Relaxed structures from a DFT study of H at the asymmetric 52.2° grain boundary (3 -4 0)/(2 -11 10) (Σ75) in fcc Ir

They can include metastable forms and reference structures, such as a clean host or a free molecule. Learned potentials proposed many of the starting structures, and made any amorphous part.

A form of the boundary (H8Ir239), relaxed in r2SCAN:
247
Lattice="9.8028 0 -0.0097 2.2622 11.3109 0 3.5047 0.1982 31.4634" pbc="T T T"
Ir 8.484 0.266 0.19
Ir 9.237 4.03 0.18
Ir 10 7.813 0.192
Ir 5.844 0.796 0.586
Ir 6.603 4.568 0.585
Ir 7.347 8.318 0.553
Ir 4.711 8.858 0.934
Ir 3.204 1.326 0.966
Ir 3.946 5.096 0.971
Ir 1.31 5.612 1.339
Ir 2.072 9.402 1.334
Ir 0.56 1.846 1.36
Ir 8.49 6.144 1.704
Ir 9.231 9.924 1.703
Ir 7.731 2.36 1.768
Ir 5.092 2.917 2.121
Ir 5.847 6.668 2.105
Ir 6.589 10.448 2.089
Ir 2.444 3.428 2.512
Ir 3.184 7.211 2.49
Ir 3.949 10.975 2.508
Ir 8.856 0.184 2.892
Ir 9.611 3.941 2.87
Ir 10.379 7.775 2.872
Ir 7.731 8.235 3.24
Ir 6.22 0.712 3.305
Ir 7 4.47 3.252
Ir 4.336 5.024 3.644
Ir 5.057 8.764 3.602
Ir 3.559 1.264 3.675
Ir 0.945 1.745 4.044
Ir 1.702 5.551 4.035
Ir 2.465 9.379 4.067
Ir 8.913 6.049 4.361
Ir 9.591 9.834 4.391
Ir 8.084 2.218 4.53
Ir 6.926 10.295 4.718
Ir 5.444 2.872 4.788
Ir 6.254 6.561 4.769
Ir 2.824 3.426 5.159
Ir 3.603 7.106 5.168
Ir 4.379 10.936 5.236
Ir 10.848 7.693 5.502
Ir 10.02 3.836 5.554
Ir 7.416 4.428 5.906
Ir 8.187 8.148 5.941
Ir 6.132 0.72 5.975
H 9.712 10.73 5.976
Ir 5.493 8.576 6.181
Ir 4.792 4.911 6.293
Ir 9.717 1.364 6.47
Ir 12.251 9.876 6.648
Ir 2.244 5.515 6.872
Ir 9.355 5.975 6.95
Ir 3.768 2.003 6.994
H 7.657 9.36 7.188
Ir 6.297 10.763 7.222
Ir 6.727 6.485 7.385
Ir 7.478 2.488 7.556
Ir 10.144 11.135 7.7
Ir 11.236 3.085 7.907
H 11.605 6.978 7.898
Ir 10.316 8.438 7.89
H 10.277 4.668 7.999
Ir 1.728 0.378 8.09
Ir 4.471 6.376 8.43
Ir 4.333 9.064 8.379
Ir 5.152 3.625 8.557
Ir 5.598 0.987 8.657
Ir 8.157 9.605 8.85
Ir 8.91 4.249 9.066
Ir 8.531 6.971 9.149
Ir 9.341 1.553 9.151
Ir 11.927 10.125 9.342
Ir 2.808 4.763 9.536
Ir 12.245 7.471 9.513
Ir 3.256 2.085 9.642
Ir 6.215 7.982 9.913
Ir 5.91 10.696 9.855
Ir 6.597 5.354 9.984
Ir 7.04 2.667 10.18
Ir 9.694 11.265 10.374
Ir 10.021 8.587 10.549
Ir 10.788 3.198 10.699
Ir 10.397 5.883 10.66
Ir 1.37 0.507 10.828
Ir 4.019 9.122 11.031
Ir 4.343 6.426 11.123
Ir 4.745 3.751 11.21
Ir 5.127 1.056 11.359
Ir 7.747 9.674 11.518
Ir 8.497 4.309 11.73
Ir 8.145 6.993 11.705
Ir 8.891 1.605 11.877
Ir 11.548 10.237 12.048
Ir 11.917 7.546 12.184
Ir 2.493 4.847 12.258
Ir 2.859 2.166 12.369
Ir 5.504 10.785 12.538
Ir 5.877 8.089 12.671
Ir 6.253 5.405 12.777
Ir 6.627 2.723 12.889
Ir 9.272 11.338 13.035
Ir 9.646 8.654 13.209
Ir 10.028 5.956 13.327
Ir 10.401 3.271 13.394
Ir 10.795 0.588 13.547
Ir 3.623 9.209 13.706
Ir 3.997 6.511 13.812
Ir 4.378 3.816 13.923
Ir 4.755 1.134 14.058
Ir 7.39 9.755 14.203
Ir 8.146 4.376 14.426
Ir 7.761 7.068 14.351
Ir 8.52 1.687 14.563
Ir 11.163 10.313 14.717
Ir 11.546 7.622 14.848
Ir 11.919 4.928 14.955
Ir 2.49 2.241 15.076
Ir 5.13 10.862 15.224
Ir 5.51 8.17 15.361
Ir 5.881 5.479 15.472
Ir 6.264 2.792 15.589
Ir 6.638 0.102 15.733
Ir 9.274 8.723 15.878
Ir 9.658 6.036 15.995
Ir 10.029 3.345 16.105
Ir 10.408 0.653 16.243
Ir 13.049 9.274 16.39
Ir 3.619 6.587 16.512
Ir 3.993 3.893 16.619
Ir 4.375 1.203 16.749
Ir 7.019 9.828 16.904
Ir 7.392 7.139 17.041
Ir 7.778 4.447 17.116
Ir 8.148 1.76 17.264
Ir 10.784 10.381 17.408
Ir 11.161 7.699 17.544
Ir 11.542 5.005 17.655
Ir 11.916 2.306 17.76
Ir 4.744 10.928 17.92
Ir 5.51 5.559 18.14
Ir 5.138 8.244 18.072
Ir 5.892 2.862 18.257
Ir 6.267 0.178 18.432
Ir 8.912 8.792 18.577
Ir 9.286 6.11 18.689
Ir 9.661 3.426 18.796
Ir 10.035 0.73 18.929
Ir 12.68 9.349 19.098
Ir 13.046 6.668 19.208
Ir 3.622 3.969 19.283
Ir 3.991 1.278 19.419
Ir 6.648 9.911 19.59
Ir 7.042 7.207 19.736
Ir 7.393 4.523 19.762
Ir 7.791 1.841 19.949
Ir 10.411 10.46 20.107
Ir 11.196 5.089 20.343
Ir 10.793 7.764 20.257
Ir 11.52 2.394 20.436
Ir 14.169 11.008 20.639
Ir 5.142 5.633 20.807
Ir 4.75 8.317 20.767
Ir 5.517 2.928 20.918
Ir 5.844 0.25 21.093
Ir 8.499 8.849 21.286
Ir 8.942 6.161 21.483
Ir 9.629 0.819 21.612
Ir 9.324 3.534 21.553
Ir 12.283 9.431 21.825
Ir 12.731 6.753 21.931
Ir 3.293 4.045 21.954
Ir 3.612 1.391 22.125
Ir 7.008 4.544 22.318
Ir 6.197 9.962 22.316
Ir 6.629 7.266 22.401
Ir 7.381 1.911 22.617
Ir 9.941 10.528 22.81
Ir 10.386 7.89 22.91
Ir 11.067 5.14 23.037
Ir 11.205 2.451 23.088
Ir 13.811 11.137 23.377
H 5.262 6.848 23.468
Ir 5.222 3.077 23.576
H 3.933 4.538 23.569
Ir 4.302 8.43 23.56
Ir 5.395 0.38 23.767
Ir 8.06 9.027 23.911
Ir 8.811 5.03 24.082
Ir 9.242 0.752 24.245
H 7.882 2.155 24.279
Ir 6.183 5.54 24.517
Ir 11.771 9.512 24.473
Ir 13.294 6 24.595
Ir 3.287 1.639 24.818
Ir 5.822 10.151 24.997
Ir 10.747 6.605 25.174
Ir 10.046 2.939 25.285
H 5.827 0.785 25.491
Ir 7.351 3.368 25.525
Ir 9.407 10.796 25.492
Ir 8.123 7.087 25.561
Ir 5.519 7.679 25.913
Ir 4.691 3.822 25.965
Ir 11.16 0.579 26.23
Ir 11.936 4.409 26.299
Ir 12.714 8.089 26.308
Ir 8.613 1.22 26.749
Ir 9.285 4.954 26.698
Ir 10.095 8.644 26.679
Ir 7.454 9.298 26.937
Ir 5.948 1.681 27.075
Ir 6.625 5.466 27.106
Ir 13.073 2.136 27.4
Ir 13.837 5.964 27.432
Ir 14.594 9.77 27.423
Ir 11.203 6.491 27.823
Ir 11.979 10.251 27.792
Ir 10.481 2.751 27.865
Ir 7.807 3.28 28.227
Ir 8.538 7.045 28.215
Ir 9.319 10.803 28.162
Ir 5.16 3.74 28.595
Ir 5.927 7.574 28.597
Ir 6.683 11.331 28.574
Ir 11.59 0.541 28.959
Ir 12.355 4.305 28.977
Ir 13.094 8.088 28.955
Ir 10.447 8.599 29.345
Ir 8.95 1.067 29.377
Ir 9.692 4.848 29.361
Ir 7.807 9.155 29.699
Ir 6.308 1.591 29.764
Ir 7.049 5.371 29.762
Ir 13.467 2.114 30.132
Ir 14.229 5.903 30.128
Ir 14.979 9.669 30.107
Ir 10.828 2.657 30.533
Ir 11.592 6.42 30.496
Ir 12.335 10.19 30.501
Ir 8.192 3.197 30.914
Ir 8.936 6.947 30.882
Ir 9.694 10.72 30.881
Ir 5.539 3.703 31.275
Ir 6.301 7.485 31.286
Ir 7.055 11.25 31.277

A form of the boundary (H8Ir239), relaxed in r2SCAN:
247
Lattice="9.8028 0 -0.0074 2.2622 11.3109 0.0007 3.5662 -0.0252 31.4283" pbc="T T T"
Ir 8.483 0.267 0.175
Ir 9.238 4.03 0.175
Ir 9.996 7.812 0.175
Ir 5.845 0.795 0.583
Ir 6.604 4.569 0.581
Ir 7.346 8.319 0.55
Ir 4.711 8.855 0.924
Ir 3.204 1.325 0.963
Ir 3.946 5.098 0.963
Ir 1.31 5.611 1.335
Ir 2.071 9.403 1.322
Ir 0.562 1.85 1.359
Ir 8.492 6.144 1.705
Ir 9.229 9.922 1.691
Ir 7.73 2.358 1.758
Ir 5.09 2.915 2.107
Ir 5.846 6.668 2.096
Ir 6.586 10.45 2.082
Ir 2.453 3.441 2.52
Ir 3.183 7.203 2.481
Ir 3.953 10.972 2.505
Ir 8.858 0.171 2.867
Ir 9.614 3.949 2.867
Ir 10.377 7.773 2.856
Ir 6.995 4.465 3.241
Ir 7.735 8.229 3.235
Ir 6.211 0.708 3.293
Ir 4.333 5.028 3.648
Ir 5.056 8.762 3.588
Ir 3.562 1.267 3.673
Ir 0.984 1.767 4.016
Ir 1.694 5.546 4.045
Ir 2.471 9.365 4.042
Ir 8.91 6.071 4.37
Ir 9.586 9.817 4.374
Ir 8.068 2.222 4.542
Ir 6.943 10.269 4.704
Ir 5.425 2.868 4.774
Ir 6.267 6.572 4.759
H 8.9 0.726 5.024
Ir 2.821 3.443 5.223
Ir 3.59 7.126 5.174
Ir 4.396 10.955 5.265
Ir 10.857 7.683 5.497
Ir 9.999 3.801 5.556
Ir 7.43 4.451 5.876
Ir 6.116 0.696 5.978
Ir 8.195 8.228 6.033
H 9.695 10.668 5.988
Ir 5.516 8.57 6.156
Ir 4.785 4.941 6.274
Ir 9.777 1.244 6.45
Ir 12.309 9.733 6.635
Ir 9.402 5.956 6.937
Ir 3.796 1.896 6.963
Ir 2.277 5.61 6.971
Ir 6.392 10.675 7.196
H 6.45 3.756 7.35
Ir 6.74 6.528 7.377
Ir 7.564 2.383 7.519
Ir 10.171 11.023 7.674
Ir 1.518 3.044 7.85
H 10.288 4.573 7.947
Ir 10.354 8.335 7.881
Ir 1.788 0.279 8.06
Ir 4.353 8.948 8.365
Ir 4.513 6.28 8.455
Ir 5.637 0.879 8.65
Ir 5.137 3.539 8.558
Ir 8.178 9.48 8.736
Ir 8.957 4.15 9.047
Ir 9.398 1.447 9.122
Ir 8.568 6.87 9.14
Ir 11.965 10.013 9.313
Ir 12.245 7.332 9.437
Ir 2.845 4.667 9.528
Ir 3.272 1.967 9.624
Ir 5.954 10.583 9.817
Ir 6.252 7.876 9.881
Ir 6.637 5.251 9.97
Ir 7.083 2.563 10.167
Ir 9.719 11.145 10.335
Ir 10.067 8.473 10.531
Ir 10.428 5.775 10.635
Ir 10.826 3.087 10.68
Ir 1.4 0.392 10.808
Ir 4.047 9.004 10.997
Ir 4.38 6.314 11.119
Ir 4.779 3.637 11.199
Ir 5.163 0.944 11.336
Ir 7.786 9.562 11.476
Ir 8.537 4.198 11.71
Ir 8.176 6.882 11.687
Ir 8.925 1.49 11.841
Ir 11.584 10.125 12.022
Ir 11.95 7.436 12.147
Ir 2.53 4.736 12.241
Ir 2.894 2.053 12.346
Ir 5.537 10.669 12.508
Ir 5.912 7.981 12.648
Ir 6.287 5.296 12.757
Ir 6.663 2.609 12.865
Ir 9.308 11.226 13.006
Ir 9.679 8.544 13.184
Ir 10.063 5.846 13.3
Ir 10.437 3.158 13.373
Ir 10.829 0.476 13.524
Ir 3.659 9.099 13.682
Ir 4.028 6.405 13.792
Ir 4.413 3.705 13.904
Ir 4.79 1.021 14.033
Ir 7.427 9.645 14.173
Ir 7.793 6.96 14.331
Ir 8.179 4.265 14.398
Ir 8.553 1.574 14.541
Ir 11.197 10.202 14.692
Ir 11.58 7.513 14.818
Ir 11.954 4.818 14.93
Ir 2.525 2.129 15.052
Ir 5.166 10.751 15.199
Ir 5.542 8.061 15.34
Ir 5.917 5.368 15.451
Ir 6.297 2.68 15.565
Ir 6.673 -0.009 15.708
Ir 9.334 8.605 15.857
Ir 9.714 5.918 15.971
Ir 10.089 3.225 16.082
Ir 10.465 0.534 16.223
Ir 13.106 9.157 16.37
Ir 3.677 6.467 16.491
Ir 4.051 3.773 16.604
Ir 4.434 1.084 16.73
Ir 7.078 9.712 16.88
Ir 7.452 7.021 17.024
Ir 7.838 4.326 17.091
Ir 8.205 1.64 17.249
Ir 10.841 10.265 17.388
Ir 11.218 7.581 17.517
Ir 11.603 4.881 17.629
Ir 11.973 2.187 17.74
Ir 4.802 10.809 17.898
Ir 5.194 8.127 18.048
Ir 5.568 5.44 18.122
Ir 5.952 2.741 18.238
Ir 6.323 0.06 18.415
Ir 8.968 8.677 18.557
Ir 9.344 5.99 18.665
Ir 9.719 3.304 18.773
Ir 10.094 0.617 18.914
Ir 12.737 9.233 19.076
Ir 13.101 6.549 19.181
Ir 3.681 3.85 19.275
Ir 4.048 1.16 19.399
Ir 6.706 9.796 19.58
Ir 7.455 4.404 19.734
Ir 7.094 7.088 19.712
Ir 7.845 1.724 19.945
Ir 10.468 10.341 20.085
Ir 10.852 7.649 20.223
Ir 11.251 4.971 20.303
Ir 11.584 2.281 20.425
Ir 14.231 10.893 20.614
Ir 4.805 8.198 20.741
Ir 5.203 5.511 20.787
Ir 5.564 2.813 20.891
Ir 5.912 0.141 21.086
Ir 8.548 8.723 21.255
Ir 9.379 3.41 21.54
Ir 8.994 6.035 21.452
Ir 9.677 0.702 21.605
Ir 12.359 9.319 21.797
Ir 12.787 6.619 21.893
Ir 3.386 3.954 21.985
Ir 3.666 1.273 22.109
Ir 7.063 4.415 22.282
Ir 6.233 9.839 22.3
Ir 6.674 7.136 22.375
Ir 7.453 1.805 22.686
Ir 9.994 10.407 22.772
Ir 10.494 7.747 22.864
Ir 11.118 5.006 22.966
Ir 11.278 2.338 23.056
Ir 13.843 11.007 23.362
Ir 5.278 2.951 23.541
H 5.343 6.713 23.475
Ir 14.114 8.241 23.572
Ir 5.46 0.263 23.748
Ir 8.067 8.903 23.902
Ir 8.891 4.758 24.045
H 9.181 7.53 24.072
Ir 9.239 0.611 24.226
Ir 6.229 5.33 24.484
Ir 13.354 5.676 24.451
Ir 11.835 9.39 24.458
Ir 3.322 1.553 24.787
Ir 5.854 10.042 24.972
Ir 10.846 6.344 25.148
Ir 10.115 2.716 25.266
H 5.936 0.618 25.434
Ir 7.436 3.058 25.389
Ir 9.516 10.59 25.444
Ir 8.201 6.835 25.546
Ir 4.774 3.603 25.925
Ir 5.632 7.484 25.866
Ir 11.235 0.33 26.156
Ir 12.041 4.16 26.248
Ir 12.81 7.843 26.199
H 6.731 10.559 26.398
Ir 10.206 8.418 26.648
Ir 8.688 1.017 26.717
Ir 9.365 4.713 26.663
Ir 7.563 9.064 26.879
Ir 6.045 1.469 27.048
Ir 6.721 5.215 27.052
Ir 13.16 1.921 27.379
Ir 13.937 5.739 27.376
Ir 14.647 9.519 27.406
Ir 12.069 10.019 27.749
Ir 10.575 2.524 27.833
Ir 11.298 6.258 27.773
Ir 9.421 10.578 28.129
Ir 7.896 3.057 28.187
Ir 8.636 6.82 28.18
Ir 5.255 3.513 28.565
Ir 6.017 7.336 28.555
Ir 6.774 11.114 28.555
Ir 11.678 0.314 28.917
Ir 12.449 4.083 28.941
Ir 13.178 7.845 28.901
Ir 9.045 0.835 29.339
Ir 9.786 4.618 29.326
Ir 10.541 8.37 29.315
Ir 6.402 1.364 29.73
Ir 7.139 5.142 29.717
Ir 7.901 8.927 29.664
Ir 13.56 1.882 30.099
Ir 14.321 5.674 30.086
Ir 15.07 9.436 30.063
Ir 10.92 2.431 30.498
Ir 11.685 6.188 30.458
Ir 12.427 9.96 30.458
Ir 9.027 6.717 30.84
Ir 9.786 10.491 30.839
Ir 8.285 2.966 30.871
Ir 5.635 3.474 31.247
Ir 6.393 7.256 31.246
Ir 7.149 11.019 31.246

The guest in the perfect crystal (HIr144), relaxed in r2SCAN:
145
Lattice="14.1274 0 0 0.2616 14.1249 0 6.5404 -7.186 10.255" pbc="T T T"
Ir 14.381 14.114 0.007
Ir 11.771 13.387 0.078
Ir 6.542 11.913 0.221
Ir 9.157 12.651 0.15
Ir 3.926 11.176 0.292
Ir 12.82 9.706 0.434
Ir 1.309 10.44 0.363
Ir 10.204 8.969 0.505
Ir 4.973 7.499 0.649
Ir 7.589 8.233 0.575
Ir 2.357 6.764 0.721
Ir 13.865 6.026 0.792
Ir 8.635 4.551 0.933
Ir 11.25 5.289 0.862
Ir 6.023 3.814 1.003
Ir 3.433 3.088 1.106
Ir 12.292 1.602 1.217
Ir 14.883 2.335 1.178
Ir 9.68 0.867 1.29
Ir 4.451 -0.608 1.434
Ir 7.065 0.129 1.361
Ir 2.092 12.779 1.505
Ir 10.988 11.309 1.645
Ir 13.604 12.044 1.575
Ir 8.373 10.573 1.716
Ir 5.757 9.836 1.788
Ir 14.652 8.365 1.93
Ir 3.141 9.1 1.859
Ir 12.035 7.628 2.001
Ir 6.805 6.156 2.143
Ir 9.419 6.891 2.071
Ir 4.189 5.421 2.216
Ir 15.697 4.689 2.295
Ir 10.464 3.209 2.428
Ir 13.079 3.948 2.359
Ir 7.852 2.471 2.5
Ir 5.236 1.732 2.573
Ir 14.126 0.258 2.715
Ir 2.619 0.992 2.653
Ir 11.51 -0.476 2.785
Ir 6.28 -1.949 2.927
Ir 8.896 -1.212 2.856
Ir 3.926 11.44 2.999
Ir 12.82 9.967 3.14
Ir 15.437 10.703 3.069
Ir 10.204 9.232 3.211
Ir 7.587 8.495 3.282
Ir 16.484 7.024 3.426
Ir 4.972 7.758 3.354
Ir 13.866 6.287 3.497
Ir 8.635 4.812 3.638
Ir 11.25 5.549 3.567
Ir 6.02 4.076 3.712
Ir 3.402 3.339 3.785
Ir 12.295 1.867 3.925
Ir 14.913 2.603 3.856
Ir 9.681 1.129 3.995
Ir 4.449 -0.345 4.139
Ir 7.066 0.392 4.066
Ir 15.958 -1.082 4.209
Ir 10.729 -2.554 4.349
Ir 13.343 -1.818 4.28
Ir 8.374 10.834 4.42
Ir 5.756 10.1 4.492
Ir 14.652 8.624 4.636
Ir 17.268 9.362 4.564
Ir 12.036 7.888 4.706
Ir 6.803 6.415 4.848
Ir 9.418 7.153 4.776
Ir 4.187 5.68 4.922
Ir 15.699 4.942 4.994
Ir 10.466 3.47 5.133
Ir 13.081 4.206 5.064
Ir 7.85 2.733 5.205
Ir 16.744 1.26 5.35
Ir 5.234 1.995 5.277
Ir 14.127 0.523 5.42
Ir 11.513 -0.213 5.49
Ir 6.279 -1.685 5.631
Ir 8.898 -0.949 5.561
Ir 17.791 -2.423 5.704
Ir 12.561 -3.897 5.845
Ir 15.175 -3.16 5.774
Ir 10.204 9.492 5.913
Ir 7.588 8.756 5.984
Ir 16.483 7.282 6.131
Ir 4.97 8.019 6.058
Ir 13.867 6.545 6.202
Ir 8.634 5.071 6.343
Ir 11.252 5.808 6.272
Ir 6.018 4.336 6.415
Ir 17.53 3.6 6.487
Ir 12.297 2.128 6.629
Ir 14.914 2.863 6.558
Ir 9.681 1.391 6.701
Ir 18.576 -0.082 6.843
Ir 7.065 0.654 6.77
Ir 15.96 -0.819 6.914
Ir 13.346 -1.555 6.985
Ir 8.11 -3.023 7.117
Ir 10.729 -2.289 7.054
Ir 5.492 -3.763 7.196
Ir 17.004 -4.502 7.27
Ir 14.653 8.886 7.341
Ir 12.038 8.146 7.411
Ir 9.421 7.405 7.474
Ir 18.312 5.939 7.626
Ir 6.802 6.673 7.554
Ir 15.698 5.203 7.698
Ir 10.466 3.729 7.839
Ir 13.082 4.466 7.769
Ir 7.85 2.994 7.911
Ir 19.361 2.258 7.982
Ir 14.129 0.785 8.125
Ir 16.745 1.522 8.054
Ir 11.514 0.051 8.195
Ir 6.278 -1.422 8.336
Ir 8.898 -0.684 8.265
Ir 17.791 -2.159 8.409
Ir 15.176 -2.897 8.48
Ir 9.973 -4.366 8.592
Ir 12.564 -3.633 8.552
Ir 7.296 -5.119 8.665
Ir 18.833 -5.845 8.767
Ir 16.482 7.544 8.837
Ir 13.867 6.805 8.908
Ir 8.633 5.331 9.049
Ir 11.253 6.068 8.977
Ir 20.144 4.596 9.121
Ir 17.529 3.862 9.195
Ir 12.297 2.388 9.336
Ir 14.913 3.125 9.265
Ir 9.681 1.654 9.407
Ir 18.575 0.181 9.549
Ir 7.064 0.919 9.478
Ir 15.96 -0.557 9.62
Ir 13.346 -1.293 9.692
Ir 8.1 -2.724 9.831
Ir 10.736 -2.02 9.762
Ir 19.611 -3.499 9.905
Ir 14.392 -4.977 10.048
H 8.635 -4.608 10.013
Ir 17.004 -4.24 9.976
Ir 11.786 -5.717 10.12
Ir 9.169 -6.492 10.194

The guest in the perfect crystal (HIr144), relaxed in r2SCAN:
145
Lattice="14.1274 0 0 0.2616 14.1249 0 6.5404 -7.186 10.255" pbc="T T T"
Ir 14.126 0.001 0.003
Ir 9.156 12.654 0.145
Ir 11.772 13.39 0.074
Ir 6.541 11.917 0.217
Ir 3.925 11.181 0.288
Ir 12.82 9.71 0.43
Ir 1.308 10.447 0.359
Ir 10.204 8.972 0.498
Ir 7.591 8.238 0.573
Ir 2.354 6.769 0.719
Ir 4.976 7.514 0.651
Ir 13.855 6.036 0.794
Ir 8.636 4.552 0.929
Ir 11.246 5.291 0.857
Ir 6.025 3.814 1.002
Ir 14.906 2.338 1.145
Ir 12.293 1.605 1.214
Ir 3.417 3.03 1.159
Ir 9.679 0.868 1.285
Ir 4.448 -0.607 1.427
Ir 7.065 0.13 1.357
Ir 2.092 12.782 1.499
Ir 10.988 11.312 1.641
Ir 13.604 12.048 1.569
Ir 8.372 10.576 1.711
Ir 5.758 9.841 1.784
Ir 14.65 8.368 1.926
Ir 3.141 9.105 1.855
Ir 12.032 7.632 1.996
Ir 6.805 6.157 2.141
Ir 9.42 6.894 2.067
Ir 4.188 5.424 2.217
Ir 15.695 4.686 2.288
Ir 10.463 3.21 2.424
Ir 13.079 3.946 2.355
Ir 7.851 2.472 2.497
Ir 2.61 0.986 2.647
Ir 5.244 1.729 2.576
Ir 14.126 0.262 2.71
Ir 11.512 -0.473 2.781
Ir 6.281 -1.943 2.925
Ir 8.896 -1.21 2.851
Ir 3.925 11.442 2.994
Ir 12.82 9.97 3.135
Ir 15.436 10.705 3.065
Ir 10.201 9.234 3.206
Ir 7.587 8.498 3.278
Ir 2.356 7.024 3.421
Ir 4.972 7.762 3.351
Ir 13.866 6.289 3.492
Ir 8.634 4.813 3.635
Ir 11.25 5.55 3.562
Ir 6.02 4.078 3.708
Ir 14.909 2.605 3.849
Ir 3.402 3.343 3.793
Ir 12.295 1.868 3.92
Ir 9.681 1.13 3.991
Ir 4.447 -0.344 4.136
Ir 7.065 0.393 4.063
Ir 15.958 -1.08 4.206
Ir 10.727 -2.552 4.344
Ir 13.344 -1.816 4.275
Ir 8.371 10.838 4.416
Ir 5.755 10.101 4.489
Ir 14.652 8.627 4.631
Ir 17.267 9.364 4.561
Ir 12.036 7.889 4.699
Ir 6.802 6.417 4.845
Ir 9.418 7.152 4.77
Ir 4.188 5.681 4.918
Ir 15.699 4.943 4.988
Ir 10.465 3.472 5.129
Ir 13.082 4.211 5.057
Ir 7.85 2.731 5.201
Ir 16.741 1.262 5.345
Ir 5.234 1.997 5.276
Ir 14.128 0.526 5.415
Ir 11.513 -0.21 5.484
Ir 6.278 -1.684 5.627
Ir 8.898 -0.949 5.559
Ir 17.789 -2.421 5.699
Ir 12.56 -3.894 5.84
Ir 15.174 -3.16 5.772
Ir 10.203 9.493 5.897
Ir 7.584 8.757 5.982
Ir 16.483 7.284 6.127
Ir 4.97 8.02 6.055
Ir 13.868 6.546 6.195
Ir 8.634 5.073 6.338
Ir 11.25 5.808 6.266
Ir 6.019 4.338 6.412
Ir 17.529 3.601 6.486
Ir 12.298 2.132 6.624
Ir 14.912 2.867 6.554
Ir 9.681 1.395 6.695
Ir 18.574 -0.08 6.84
Ir 7.064 0.658 6.767
Ir 15.96 -0.817 6.908
Ir 10.729 -2.288 7.046
Ir 13.346 -1.554 6.979
Ir 8.107 -3.025 7.117
Ir 5.492 -3.764 7.193
Ir 17.003 -4.501 7.266
Ir 14.652 8.885 7.337
Ir 12.046 8.141 7.401
Ir 9.412 7.401 7.472
Ir 18.314 5.942 7.623
Ir 6.801 6.677 7.55
Ir 15.698 5.206 7.694
Ir 10.465 3.733 7.835
Ir 13.082 4.469 7.764
Ir 7.849 2.997 7.906
Ir 16.745 1.525 8.049
Ir 5.233 2.262 7.978
Ir 14.131 0.79 8.119
Ir 11.517 0.064 8.182
Ir 6.269 -1.414 8.324
Ir 8.895 -0.68 8.259
Ir 17.787 -2.158 8.404
Ir 9.957 -4.434 8.542
Ir 12.565 -3.634 8.545
Ir 15.176 -2.896 8.476
Ir 7.319 -5.111 8.688
Ir 18.833 -5.843 8.761
Ir 16.482 7.546 8.834
Ir 13.867 6.807 8.904
Ir 8.633 5.334 9.046
Ir 11.25 6.07 8.976
Ir 20.144 4.601 9.118
Ir 17.529 3.865 9.192
Ir 12.299 2.396 9.331
Ir 14.914 3.129 9.26
Ir 9.679 1.658 9.403
Ir 18.575 0.186 9.544
Ir 7.065 0.922 9.473
Ir 15.96 -0.552 9.615
Ir 13.36 -1.287 9.687
Ir 8.014 -2.731 9.827
Ir 10.792 -1.949 9.752
Ir 19.605 -3.507 9.902
H 9.681 -3.317 9.882
Ir 14.386 -4.976 10.045
Ir 17.002 -4.239 9.973
Ir 11.777 -5.717 10.115
Ir 9.154 -6.456 10.186
